Relaxed point defects in SiSeS (P21/c)

Each is one defect in a periodic cell, named by the atoms that it adds and removes. Nearby atoms may have rearranged, and its site needn't be the most stable one. Unless it was free, the lattice is the bulk crystal's, which may come from another functional.

Cl in place of one Se atom (ClS16Se15Si16, charge +1), relaxed in r2SCAN+rVV10:
48
Lattice="5.0347 -7.6851 5.6134 5.0347 7.6851 5.6134 -3.2261 0 11.9167" pbc="T T T"
Cl 0.888 1.067 2.707
S 3.69 0.808 5.463
Se 3.39 -2.962 5.586
Se 3.222 4.845 5.609
S -0.27 -0.983 5.987
Si -1 0.856 6.768
Si 3.429 -2.77 7.844
Si 3.577 4.885 7.863
Se 2.353 -0.858 8.492
Se 5.945 0.996 8.545
S 5.596 4.735 8.549
S 2.572 -4.619 8.608
S 2.823 3.004 8.554
Se -0.647 0.833 9.012
S 5.202 -2.804 9.052
Si 4.844 2.863 9.247
Si 3.898 -4.066 10.166
Si 2.914 -0.804 10.698
Si 2.765 6.643 10.842
S 8.757 0.885 11.194
Se 2.072 -2.89 11.47
S 4.89 -0.662 11.46
Se 5.121 2.976 11.518
Se 5.284 -5.097 11.557
S 2.033 0.905 11.574
Se 1.617 4.829 11.57
S -1.856 -0.958 11.917
Si 4.061 1.129 12.288
Si -2.532 0.943 12.592
Si 1.956 4.841 13.832
Si 2.249 -2.885 13.87
Se 7.538 -0.923 14.196
S 1.421 -4.746 14.466
Se 1.012 -1.087 14.479
Se 4.373 0.995 14.534
S 1.232 2.948 14.521
S 3.973 4.714 14.539
S 4.222 -3.063 14.598
Si 3.238 2.835 15.245
Si 3.396 -4.931 15.291
Si 1.261 -1.078 16.782
Si 1.163 6.653 16.806
S 7.086 0.849 17.224
Se 3.56 2.859 17.502
Se 3.64 -4.883 17.551
S 3.232 -0.897 17.565
Si 2.447 1.005 18.191
Se 5.858 -1.009 20.164

Cl in place of one Se atom (ClS16Se15Si16, charge -1), relaxed in r2SCAN+rVV10:
48
Lattice="5.0347 -7.6851 5.6134 5.0347 7.6851 5.6134 -3.2261 0 11.9167" pbc="T T T"
Cl 0.858 1.04 2.715
Si 4.35 -0.999 4.86
Si 4.395 6.64 4.911
Se 3.238 -2.877 5.483
S 3.615 0.877 5.584
Se 3.29 4.795 5.633
S -0.2 -0.782 5.945
Si 5.627 0.999 6.305
Si 3.554 -2.761 7.71
Si 3.579 4.836 7.906
S 5.555 -2.894 8.47
Se 2.538 -0.913 8.578
Se 5.973 0.982 8.566
S 2.837 2.953 8.597
S 5.584 4.704 8.621
S 2.751 -4.495 8.7
Se -0.68 0.987 8.911
Si 4.851 2.81 9.314
Si 4.175 -3.546 10.045
Si 3.173 -1.479 10.763
Si 2.827 6.741 10.868
S 8.722 0.846 11.233
S 2.212 0.515 11.502
Se 5.329 -4.827 11.567
Se 5.154 2.822 11.565
Se 1.7 4.892 11.576
Se 1.497 -2.928 11.679
S 5.075 -0.89 11.69
S -1.845 -0.929 11.899
Si 4.07 -6.579 12.258
Si 4.109 0.897 12.262
Si -2.554 0.953 12.601
Si 2.007 4.842 13.84
Si 1.89 -2.868 13.872
Se 7.542 -0.969 14.22
Se 0.828 -0.963 14.534
Se 4.42 0.972 14.549
S 1.281 2.935 14.479
S 1.2 -4.76 14.622
S 3.907 -2.963 14.603
S 4.01 4.71 14.559
Si 3.285 2.8 15.222
Si 3.229 -4.871 15.271
S 7.106 0.952 17.137
Se 3.594 -4.884 17.528
S 3.128 -0.883 17.517
Se 3.54 2.825 17.499
Se 5.882 -1.025 20.18

Cl in place of one Se atom (ClS16Se15Si16, atomic moments summing to 0.5 μB), loosely relaxed in r2SCAN+rVV10:
48
Lattice="5.0347 -7.6851 5.6134 5.0347 7.6851 5.6134 -3.2261 0 11.9167" pbc="T T T"
Cl 0.885 1.028 2.718
Se 3.266 -2.895 5.519
S 3.635 0.859 5.561
Se 3.28 4.81 5.622
S -0.216 -0.827 5.946
Si 5.646 1.001 6.294
Si 3.53 -2.777 7.756
Si 3.589 4.856 7.89
S 5.496 -2.867 8.601
Se 2.458 -0.925 8.57
Se 5.968 0.988 8.556
S 2.84 2.975 8.584
S 5.595 4.715 8.611
S 2.712 -4.55 8.672
Se -0.664 0.953 8.943
Si 4.854 2.824 9.29
Si 4.138 -3.736 10.061
Si 2.931 -1.157 10.795
Si 2.81 6.722 10.851
S 8.753 0.851 11.218
S 2.103 0.725 11.534
Se 5.341 -4.904 11.575
Se 1.704 -2.944 11.628
S 4.901 -0.898 11.59
Se 5.171 2.825 11.553
Se 1.692 4.874 11.56
S -1.825 -0.943 11.896
Si 4.061 -6.648 12.297
Si 4.078 0.959 12.27
Si -2.529 0.94 12.602
Si 2.002 4.838 13.826
Si 1.999 -2.856 13.897
Se 7.549 -0.949 14.2
Se 0.864 -0.996 14.526
Se 4.395 0.955 14.538
S 1.267 2.935 14.476
S 4.01 4.694 14.542
S 1.267 -4.747 14.573
S 4.002 -2.977 14.621
Si 3.266 2.803 15.22
Si 3.281 -4.88 15.289
Si 1.159 -1.019 16.787
Si 1.188 6.638 16.815
S 7.102 0.929 17.165
Se 3.609 -4.88 17.547
S 3.155 -0.893 17.533
Se 3.551 2.835 17.49
Se 5.891 -1.023 20.17
